Relaxed crystal structures

HfTe (P-6m2), relaxed in r2SCAN+rVV10:
{"group": "P-6m2", "cell": {"a": 3.728, "c": 3.846}, "sites": [["Hf", "1a", 0, 0, 0], ["Te", "1d", "1/3", "2/3", 0.5]]}

ScTe (P-6m2), relaxed in r2SCAN+rVV10:
{"group": "P-6m2", "cell": {"a": 3.912, "c": 3.817}, "sites": [["Sc", "1a", 0, 0, 0], ["Te", "1d", "1/3", "2/3", 0.5]]}

ScTe (R-3m), relaxed in r2SCAN+rVV10:
{"group": "R-3m", "cell": {"a": 4.102, "c": 31.086}, "sites": [["Sc", "3b", 0, 0, 0.5], ["Sc", "6c", 0, 0, 0.3871], ["Te", "3a", 0, 0, 0], ["Te", "6c", 0, 0, 0.2228]]}
